Relaxed structures from a DFT study of CuF2 (P21/c)

They can include metastable forms and reference structures, such as a clean host or a free molecule. Learned potentials proposed many of the starting structures, and made any amorphous part.

A crystal (CuF2), relaxed in rev-vdW-DF2:
{"group": "P2_1/c", "cell": {"a": 3.299, "b": 4.648, "c": 5.377, "beta": 120.98}, "sites": [["Cu", "2b", 0.5, 0, 0], ["F", "4e", 0.2582, 0.2071, 0.2075]]}

A crystal (CuF2), relaxed in rev-vdW-DF2:
{"group": "P2_1/c", "cell": {"a": 3.397, "b": 4.573, "c": 5.34, "beta": 120.57}, "sites": [["Cu", "2d", 0.5, 0, 0.5], ["F", "4e", 0.2567, 0.201, 0.709]]}
